Relaxed structures: Pnma Nb2C(100) on R-3m BaGeF6(11-20)

6 cells of Nb2C(100) on 3 of BaGeF6(11-20), with [001] along [1-10-1]; the film is strained by +0.7% and −4.1% in the plane and +1.4% along its normal. The learned potential PET-MAD placed the film on the substrate, for up to three pairs of terminations. DFT then relaxed up to 6 Å on each side of the interface, with the rest of the substrate held and the rest of the film rigid, and the same atoms of each slab alone.

The interface (15 Ba, 36 C, 90 F, 15 Ge and 72 Nb atoms), relaxed in r2SCAN+rVV10:
228
Lattice="4.8121 0 0 0.7279 18.471 0 0 0 48" pbc="T T F"
F 0.606 2.369 6.793
F 2.842 3.779 6.792
F 4.057 8.526 6.793
F 1.481 9.936 6.792
F 2.695 14.683 6.793
F 4.932 16.093 6.792
F 2.554 1.449 8.004
Ge 1.726 3.074 7.978
F 0.902 4.699 8.008
F 1.192 7.606 8.004
Ge 0.365 9.231 7.978
F 4.353 10.856 8.008
F 4.643 13.763 8.004
Ge 3.816 15.388 7.978
F 2.991 17.013 8.008
Ba 3.453 6.154 8.144
Ba 2.091 12.311 8.144
Ba 0.73 18.468 8.144
F 0.619 2.46 9.289
F 2.837 3.693 9.286
F 4.069 8.617 9.289
F 1.476 9.85 9.286
F 2.708 14.774 9.289
F 4.927 16.007 9.286
F 3.557 0.586 10.493
F 4.707 5.569 10.493
F 2.195 6.743 10.493
F 3.346 11.726 10.493
F 0.834 12.9 10.493
F 1.984 17.883 10.493
F 1.678 1.641 11.739
Ba 4.131 3.077 11.683
F 1.775 4.512 11.741
F 0.316 7.798 11.739
Ba 2.769 9.234 11.683
F 5.226 10.669 11.741
F 3.767 13.955 11.739
Ba 1.408 15.391 11.683
F 3.865 16.826 11.741
Ge 2.407 -0.002 11.754
Ge 1.046 6.155 11.754
Ge 4.496 12.312 11.754
F 3.565 0.587 12.994
F 4.698 5.57 12.994
F 2.204 6.744 12.994
F 3.336 11.727 12.994
F 0.842 12.901 12.994
F 1.975 17.884 12.994
F 0.566 2.491 14.122
F 2.884 3.666 14.122
F 4.017 8.648 14.122
F 1.523 9.823 14.122
F 2.656 14.805 14.122
F 4.974 15.98 14.122
Ba 0 0 15.376
F 2.461 1.429 15.376
Ge 1.725 3.079 15.376
F 0.99 4.728 15.376
Ba 3.451 6.157 15.376
F 1.099 7.587 15.376
Ge 0.364 9.236 15.376
F 4.441 10.884 15.376
Ba 2.089 12.314 15.376
F 4.55 13.743 15.376
Ge 3.815 15.393 15.376
F 3.079 17.041 15.376
F 0.566 2.491 16.63
F 2.884 3.666 16.63
F 4.017 8.648 16.63
F 1.523 9.823 16.63
F 2.656 14.805 16.63
F 4.974 15.98 16.63
F 3.565 0.587 17.758
F 4.698 5.57 17.758
F 2.204 6.744 17.758
F 3.336 11.727 17.758
F 0.842 12.901 17.758
F 1.975 17.884 17.758
F 1.662 1.625 19.047
Ba 4.125 3.083 19.032
F 1.777 4.532 18.993
Ge 1.035 6.17 18.998
F 5.107 7.806 18.963
Ba 2.752 9.261 19.018
F 5.222 10.665 19.04
Ge 4.492 12.319 19.019
F 3.772 13.969 19.005
Ba 1.414 15.371 19.018
F 3.89 16.82 18.992
Ge 3.144 18.456 19
F 3.576 0.579 20.247
F 3.313 11.746 20.248
F 4.707 5.575 20.268
F 2.167 6.785 20.264
F 0.837 12.895 20.269
F 2.019 17.839 20.262
F 2.709 3.685 21.317
F 4.135 8.601 21.3
F 2.68 14.858 21.391
F 0.454 2.503 21.543
F 4.986 16.049 21.47
F 1.612 9.84 21.672
Ba 0.038 0.01 22.579
Ba 3.357 6.139 22.622
F 4.302 10.85 22.579
F 4.617 13.783 22.604
F 2.452 1.434 22.655
Ge 1.715 3.084 22.71
Ge 5.075 9.232 22.688
Ge 3.816 15.399 22.676
F 0.906 4.709 22.819
Ba 2.084 12.338 22.814
F 3.109 17.05 22.791
F 1.073 7.628 22.855
F 2.996 3.715 23.778
F 3.774 8.558 23.77
F 2.712 14.716 23.892
F 5.028 15.909 24.009
F 0.629 2.448 24.066
F 1.044 9.861 24.225
Nb 4.378 1.722 26.015
Nb 4.473 4.868 26.041
Nb 4.568 7.912 25.995
Nb 4.751 11.044 26.019
Nb 4.769 14.081 25.995
Nb 4.89 17.181 26.022
C 3.39 9.528 26.632
C 3.026 0.297 26.702
C 3.167 3.347 26.663
C 3.275 6.443 26.662
C 3.523 12.607 26.686
C 3.564 15.673 26.671
Nb 1.984 4.967 27.541
Nb 2.105 8.021 27.543
Nb 2.231 11.121 27.535
Nb 2.303 14.167 27.535
Nb 2.424 17.297 27.529
Nb 1.866 1.879 27.558
Nb 4.577 9.574 28.635
Nb 4.793 15.738 28.641
Nb 4.196 0.347 28.69
Nb 4.332 3.425 28.652
Nb 4.45 6.504 28.678
Nb 4.682 12.657 28.674
C 0.708 1.853 29.513
C 0.832 4.924 29.507
C 0.954 8.009 29.506
C 1.07 11.078 29.503
C 1.18 14.167 29.505
C 1.304 17.234 29.506
Nb 1.885 0.264 30.368
Nb 2.012 3.346 30.364
Nb 2.131 6.425 30.367
Nb 2.253 9.502 30.355
Nb 2.369 12.582 30.362
Nb 2.486 15.659 30.354
Nb 4.375 1.861 31.402
Nb 4.497 4.94 31.402
Nb 4.618 8.018 31.402
Nb 4.739 11.097 31.402
Nb 4.861 14.175 31.402
Nb 4.982 17.254 31.402
C 0.746 0.289 32.266
C 0.868 3.367 32.266
C 0.989 6.446 32.266
C 1.111 9.524 32.266
C 1.232 12.603 32.266
C 1.353 15.681 32.266
Nb 2.045 1.794 33.15
Nb 2.166 4.872 33.15
Nb 2.287 7.951 33.15
Nb 2.409 11.029 33.15
Nb 2.53 14.108 33.15
Nb 2.651 17.186 33.15
Nb 4.392 0.258 34.187
Nb 4.514 3.337 34.187
Nb 4.635 6.415 34.187
Nb 4.756 9.494 34.187
Nb 4.877 12.572 34.187
Nb 4.999 15.651 34.187
C 3.217 1.828 35.072
C 3.338 4.906 35.072
C 3.46 7.985 35.072
C 3.581 11.063 35.072
C 3.702 14.142 35.072
C 3.824 17.22 35.072
Nb 1.912 0.317 35.936
Nb 2.033 3.395 35.936
Nb 2.154 6.474 35.936
Nb 2.276 9.553 35.936
Nb 2.397 12.631 35.936
Nb 2.518 15.71 35.936
Nb 4.381 1.782 36.969
Nb 4.502 4.861 36.969
Nb 4.623 7.939 36.969
Nb 4.745 11.018 36.969
Nb 4.866 14.097 36.969
Nb 4.987 17.175 36.969
C 3.08 0.286 37.804
C 3.201 3.365 37.804
C 3.322 6.443 37.804
C 3.444 9.521 37.804
C 3.565 12.6 37.804
C 3.686 15.678 37.804
Nb 1.892 1.864 38.648
Nb 2.013 4.943 38.648
Nb 2.135 8.021 38.648
Nb 2.256 11.1 38.648
Nb 2.377 14.178 38.648
Nb 2.499 17.257 38.648
Nb 4.197 0.31 39.752
Nb 4.318 3.389 39.752
Nb 4.44 6.467 39.752
Nb 4.561 9.546 39.752
Nb 4.682 12.624 39.752
Nb 4.804 15.703 39.752
C 0.692 1.81 40.646
C 0.813 4.888 40.646
C 0.934 7.967 40.646
C 1.056 11.045 40.646
C 1.177 14.124 40.646
C 1.298 17.202 40.646
Nb 1.871 0.232 41.241
Nb 1.992 3.31 41.241
Nb 2.113 6.389 41.241
Nb 2.235 9.467 41.241
Nb 2.356 12.546 41.241
Nb 2.477 15.624 41.241

The strained slab of Pnma Nb2C(100) alone (36 C and 72 Nb atoms), relaxed in r2SCAN+rVV10:
108
Lattice="4.8121 0 0 0.7279 18.471 0 0 0 28.8" pbc="T T F"
Nb 4.305 1.796 6.765
Nb 4.426 4.874 6.765
Nb 4.548 7.952 6.765
Nb 4.669 11.031 6.765
Nb 4.79 14.11 6.765
Nb 4.912 17.188 6.765
C 2.982 0.315 7.378
C 3.103 3.393 7.378
C 3.225 6.471 7.378
C 3.346 9.55 7.378
C 3.467 12.629 7.378
C 3.589 15.707 7.378
Nb 1.817 1.911 8.275
Nb 1.939 4.989 8.275
Nb 2.06 8.068 8.275
Nb 2.181 11.146 8.275
Nb 2.303 14.225 8.275
Nb 2.424 17.303 8.275
Nb 4.166 0.385 9.391
Nb 4.287 3.463 9.391
Nb 4.409 6.542 9.391
Nb 4.53 9.62 9.391
Nb 4.651 12.698 9.391
Nb 4.772 15.777 9.391
C 0.668 1.886 10.239
C 0.79 4.964 10.239
C 0.911 8.043 10.239
C 1.032 11.121 10.239
C 1.154 14.2 10.239
C 1.275 17.279 10.239
Nb 1.849 0.304 11.095
Nb 1.97 3.383 11.095
Nb 2.091 6.461 11.095
Nb 2.213 9.54 11.095
Nb 2.334 12.618 11.095
Nb 2.455 15.697 11.095
Nb 4.337 1.898 12.133
Nb 4.459 4.976 12.133
Nb 4.58 8.055 12.133
Nb 4.701 11.133 12.133
Nb 4.822 14.212 12.133
Nb 4.944 17.29 12.133
C 0.709 0.325 12.997
C 0.83 3.404 12.997
C 0.951 6.482 12.997
C 1.073 9.56 12.997
C 1.194 12.639 12.997
C 1.315 15.717 12.997
Nb 2.007 1.83 13.881
Nb 2.128 4.909 13.881
Nb 2.249 7.987 13.881
Nb 2.37 11.066 13.881
Nb 2.492 14.144 13.881
Nb 2.613 17.223 13.881
Nb 4.354 0.295 14.918
Nb 4.476 3.373 14.918
Nb 4.597 6.452 14.918
Nb 4.718 9.53 14.918
Nb 4.84 12.609 14.918
Nb 4.961 15.687 14.918
C 3.179 1.864 15.803
C 3.3 4.943 15.803
C 3.422 8.021 15.803
C 3.543 11.1 15.803
C 3.664 14.178 15.803
C 3.786 17.257 15.803
Nb 1.874 0.353 16.667
Nb 1.995 3.432 16.667
Nb 2.116 6.51 16.667
Nb 2.237 9.589 16.667
Nb 2.359 12.667 16.667
Nb 2.48 15.746 16.667
Nb 4.343 1.819 17.7
Nb 4.464 4.897 17.7
Nb 4.585 7.976 17.7
Nb 4.707 11.054 17.7
Nb 4.828 14.133 17.7
Nb 4.949 17.211 17.7
C 3.042 0.322 18.535
C 3.163 3.401 18.535
C 3.284 6.479 18.535
C 3.406 9.558 18.535
C 3.527 12.636 18.535
C 3.648 15.715 18.535
Nb 1.854 1.901 19.379
Nb 1.975 4.979 19.379
Nb 2.097 8.058 19.379
Nb 2.218 11.136 19.379
Nb 2.339 14.215 19.379
Nb 2.461 17.293 19.379
Nb 4.159 0.346 20.483
Nb 4.28 3.425 20.483
Nb 4.402 6.503 20.483
Nb 4.523 9.582 20.483
Nb 4.644 12.661 20.483
Nb 4.766 15.739 20.483
C 0.654 1.846 21.377
C 0.775 4.925 21.377
C 0.896 8.003 21.377
C 1.018 11.082 21.377
C 1.139 14.16 21.377
C 1.26 17.239 21.377
Nb 1.833 0.268 21.972
Nb 1.954 3.347 21.972
Nb 2.075 6.425 21.972
Nb 2.197 9.504 21.972
Nb 2.318 12.582 21.972
Nb 2.439 15.661 21.972

The interface (15 Ba, 36 C, 90 F, 15 Ge and 72 Nb atoms), relaxed in r2SCAN+rVV10:
228
Lattice="4.8121 0 0 0.7279 18.471 0 0 0 48" pbc="T T F"
F 0.606 2.369 6.801
F 2.842 3.779 6.799
F 4.057 8.526 6.801
F 1.481 9.936 6.799
F 2.695 14.683 6.801
F 4.932 16.093 6.799
F 2.554 1.449 8.012
Ge 1.726 3.074 7.985
F 0.902 4.699 8.015
F 1.192 7.606 8.012
Ge 0.365 9.231 7.985
F 4.353 10.856 8.015
F 4.643 13.763 8.012
Ge 3.816 15.388 7.985
F 2.991 17.013 8.015
Ba 3.453 6.154 8.151
Ba 2.091 12.311 8.151
Ba 0.73 18.468 8.151
F 0.619 2.46 9.296
F 2.837 3.693 9.293
F 4.069 8.617 9.296
F 1.476 9.85 9.293
F 2.708 14.774 9.296
F 4.927 16.007 9.293
F 3.557 0.586 10.5
F 4.707 5.569 10.501
F 2.195 6.743 10.5
F 3.346 11.726 10.501
F 0.834 12.9 10.5
F 1.984 17.883 10.501
F 1.678 1.641 11.746
Ba 4.131 3.077 11.691
F 1.775 4.512 11.748
F 0.316 7.798 11.746
Ba 2.769 9.234 11.691
F 5.226 10.669 11.748
F 3.767 13.955 11.746
Ba 1.408 15.391 11.691
F 3.865 16.826 11.748
Ge 2.407 -0.002 11.761
Ge 1.046 6.155 11.761
Ge 4.496 12.312 11.761
F 3.565 0.587 13.002
F 4.698 5.57 13.002
F 2.204 6.744 13.002
F 3.336 11.727 13.002
F 0.842 12.901 13.002
F 1.975 17.884 13.002
F 0.566 2.491 14.13
F 2.884 3.666 14.13
F 4.017 8.648 14.13
F 1.523 9.823 14.13
F 2.656 14.805 14.13
F 4.974 15.98 14.13
Ba 0 0 15.383
F 2.461 1.429 15.383
Ge 1.725 3.079 15.383
F 0.99 4.728 15.383
Ba 3.451 6.157 15.383
F 1.099 7.587 15.383
Ge 0.364 9.236 15.383
F 4.441 10.884 15.383
Ba 2.089 12.314 15.383
F 4.55 13.743 15.383
Ge 3.815 15.393 15.383
F 3.079 17.041 15.383
F 0.566 2.491 16.637
F 2.884 3.666 16.637
F 4.017 8.648 16.637
F 1.523 9.823 16.637
F 2.656 14.805 16.637
F 4.974 15.98 16.637
F 3.565 0.587 17.765
F 4.698 5.57 17.765
F 2.204 6.744 17.765
F 3.336 11.727 17.765
F 0.842 12.901 17.765
F 1.975 17.884 17.765
Ge 2.397 0.015 19.029
F 1.682 1.665 18.978
Ba 4.144 3.055 19.023
F 1.796 4.52 19.021
Ge 1.047 6.154 19.007
F 5.109 7.797 19.038
F 5.229 10.69 19.017
Ge 4.486 12.329 19.007
F 3.747 13.966 18.973
Ba 1.399 15.423 19.033
Ba 2.764 9.242 19.052
F 3.857 16.832 19.063
F 3.534 0.601 20.288
F 4.71 5.55 20.255
F 2.189 6.758 20.268
F 3.341 11.733 20.276
F 0.799 12.945 20.274
F 1.939 17.921 20.256
F 2.807 14.701 21.343
F 0.658 2.439 21.369
F 2.936 3.66 21.443
F 1.357 9.805 21.377
F 3.915 8.635 21.609
F 5.087 15.983 21.609
Ba 3.479 6.131 22.59
Ba 2.032 12.271 22.643
F 2.968 16.96 22.564
F 2.568 1.452 22.732
Ge 1.743 3.06 22.655
F 1.016 4.709 22.667
Ge 3.789 15.368 22.682
F 1.095 7.57 22.752
Ge 5.174 9.219 22.776
F 4.374 10.848 22.857
F 4.624 13.781 22.853
Ba 0.769 18.46 22.867
F 1.65 9.87 23.831
F 2.553 14.679 23.831
F 0.6 2.442 23.865
F 2.932 3.689 23.939
F 4.086 8.617 24.144
F 4.623 16.078 24.143
Nb 2.826 4.641 26.034
Nb 3.087 10.783 26.042
Nb 3.187 13.843 26.02
Nb 3.395 16.948 26.027
Nb 2.741 1.519 26.067
Nb 3.027 7.673 26.067
C 1.456 0.059 26.691
C 1.537 3.128 26.692
C 1.694 6.231 26.721
C 1.804 9.274 26.703
C 1.906 12.37 26.669
C 2.044 15.467 26.682
Nb 0.271 1.656 27.582
Nb 0.378 4.758 27.553
Nb 0.534 7.816 27.602
Nb 0.628 10.9 27.56
Nb 0.755 13.978 27.564
Nb 0.885 17.072 27.553
Nb 2.572 0.045 28.697
Nb 2.688 3.128 28.668
Nb 2.822 6.198 28.711
Nb 2.941 9.288 28.675
Nb 3.052 12.36 28.684
Nb 3.181 15.43 28.662
C 1.349 1.632 29.502
C 1.467 4.705 29.499
C 1.598 7.791 29.51
C 1.711 10.867 29.5
C 1.833 13.946 29.492
C 1.958 17.017 29.497
Nb 0.051 0.131 30.368
Nb 0.17 3.215 30.367
Nb 0.297 6.287 30.373
Nb 0.416 9.373 30.371
Nb 0.532 12.449 30.361
Nb 0.656 15.529 30.36
Nb 2.515 1.67 31.422
Nb 2.637 4.748 31.422
Nb 2.758 7.827 31.422
Nb 2.879 10.905 31.422
Nb 3.001 13.984 31.422
Nb 3.122 17.062 31.422
C 3.693 0.101 32.305
C 3.814 3.179 32.305
C 3.935 6.258 32.305
C 4.057 9.336 32.305
C 4.178 12.415 32.305
C 4.299 15.493 32.305
Nb 0.186 1.609 33.168
Nb 0.307 4.688 33.168
Nb 0.429 7.766 33.168
Nb 0.55 10.845 33.168
Nb 0.671 13.923 33.168
Nb 0.793 17.002 33.168
Nb 2.533 0.153 34.187
Nb 2.654 3.232 34.187
Nb 2.775 6.31 34.187
Nb 2.897 9.389 34.187
Nb 3.018 12.467 34.187
Nb 3.139 15.546 34.187
C 3.837 1.659 35.052
C 3.959 4.737 35.052
C 4.08 7.816 35.052
C 4.201 10.895 35.052
C 4.323 13.973 35.052
C 4.444 17.052 35.052
Nb 0.202 0.086 35.935
Nb 0.323 3.164 35.935
Nb 0.445 6.243 35.935
Nb 0.566 9.321 35.935
Nb 0.687 12.4 35.935
Nb 0.808 15.478 35.935
Nb 2.672 1.624 36.974
Nb 2.793 4.702 36.974
Nb 2.915 7.781 36.974
Nb 3.036 10.859 36.974
Nb 3.157 13.938 36.974
Nb 3.279 17.016 36.974
C 1.376 0.121 37.847
C 1.498 3.2 37.847
C 1.619 6.278 37.847
C 1.74 9.357 37.847
C 1.862 12.435 37.847
C 1.983 15.514 37.847
Nb 0.151 1.698 38.653
Nb 0.272 4.776 38.653
Nb 0.394 7.855 38.653
Nb 0.515 10.933 38.653
Nb 0.636 14.012 38.653
Nb 0.758 17.09 38.653
Nb 2.481 0.083 39.753
Nb 2.602 3.161 39.753
Nb 2.724 6.239 39.753
Nb 2.845 9.318 39.753
Nb 2.966 12.397 39.753
Nb 3.088 15.475 39.753
C 1.315 1.689 40.64
C 1.436 4.768 40.64
C 1.558 7.846 40.64
C 1.679 10.925 40.64
C 1.8 14.003 40.64
C 1.922 17.082 40.64
Nb 0.012 0.211 41.252
Nb 0.133 3.289 41.252
Nb 0.255 6.368 41.252
Nb 0.376 9.446 41.252
Nb 0.497 12.525 41.252
Nb 0.619 15.603 41.252

The strained slab of Pnma Nb2C(100) alone (36 C and 72 Nb atoms), relaxed in r2SCAN+rVV10:
108
Lattice="4.8121 0 0 0.7279 18.471 0 0 0 28.8" pbc="T T F"
Nb 2.746 1.475 6.786
Nb 2.868 4.554 6.787
Nb 2.989 7.633 6.786
Nb 3.11 10.711 6.786
Nb 3.231 13.789 6.786
Nb 3.353 16.868 6.786
C 1.553 3.074 7.397
C 1.674 6.153 7.397
C 1.795 9.231 7.397
C 1.916 12.31 7.397
C 2.038 15.388 7.397
C 2.159 18.467 7.397
Nb 0.276 1.607 8.301
Nb 0.397 4.686 8.301
Nb 0.518 7.764 8.301
Nb 0.639 10.843 8.301
Nb 0.761 13.921 8.301
Nb 0.882 17 8.301
Nb 2.692 3.067 9.399
Nb 2.814 6.146 9.399
Nb 2.935 9.224 9.399
Nb 3.056 12.303 9.399
Nb 3.177 15.381 9.399
Nb 3.299 18.46 9.399
C 1.352 1.57 10.229
C 1.474 4.649 10.229
C 1.595 7.727 10.229
C 1.716 10.806 10.229
C 1.837 13.884 10.229
C 1.959 16.963 10.229
Nb 0.051 0.072 11.092
Nb 0.173 3.151 11.092
Nb 0.294 6.229 11.092
Nb 0.415 9.308 11.092
Nb 0.537 12.386 11.092
Nb 0.658 15.465 11.092
Nb 2.522 1.608 12.145
Nb 2.643 4.686 12.145
Nb 2.764 7.765 12.145
Nb 2.885 10.843 12.145
Nb 3.007 13.922 12.145
Nb 3.128 17 12.145
C 3.699 0.039 13.028
C 3.82 3.117 13.028
C 3.942 6.196 13.028
C 4.063 9.274 13.028
C 4.184 12.353 13.028
C 4.306 15.431 13.028
Nb 0.192 1.547 13.891
Nb 0.314 4.626 13.891
Nb 0.435 7.704 13.891
Nb 0.556 10.783 13.891
Nb 0.677 13.861 13.891
Nb 0.799 16.94 13.891
Nb 2.539 0.091 14.911
Nb 2.66 3.17 14.911
Nb 2.781 6.248 14.911
Nb 2.903 9.327 14.911
Nb 3.024 12.405 14.911
Nb 3.145 15.484 14.911
C 3.844 1.597 15.775
C 3.965 4.676 15.775
C 4.086 7.754 15.775
C 4.207 10.832 15.775
C 4.329 13.911 15.775
C 4.45 16.989 15.775
Nb 0.208 0.024 16.659
Nb 0.329 3.102 16.659
Nb 0.451 6.181 16.659
Nb 0.572 9.259 16.659
Nb 0.693 12.338 16.659
Nb 0.815 15.416 16.659
Nb 2.678 1.562 17.697
Nb 2.8 4.64 17.697
Nb 2.921 7.719 17.697
Nb 3.042 10.797 17.697
Nb 3.163 13.876 17.697
Nb 3.285 16.954 17.697
C 1.383 0.059 18.571
C 1.504 3.138 18.571
C 1.625 6.216 18.571
C 1.747 9.295 18.571
C 1.868 12.373 18.571
C 1.989 15.452 18.571
Nb 0.157 1.636 19.377
Nb 0.278 4.714 19.377
Nb 0.4 7.793 19.377
Nb 0.521 10.871 19.377
Nb 0.642 13.95 19.377
Nb 0.764 17.028 19.377
Nb 2.487 0.021 20.476
Nb 2.608 3.099 20.476
Nb 2.73 6.178 20.476
Nb 2.851 9.256 20.476
Nb 2.973 12.335 20.476
Nb 3.094 15.413 20.476
C 1.321 1.627 21.363
C 1.442 4.705 21.363
C 1.564 7.784 21.363
C 1.685 10.863 21.363
C 1.806 13.941 21.363
C 1.928 17.02 21.363
Nb 0.018 0.149 21.976
Nb 0.14 3.227 21.976
Nb 0.261 6.306 21.976
Nb 0.382 9.384 21.976
Nb 0.503 12.463 21.976
Nb 0.625 15.541 21.976
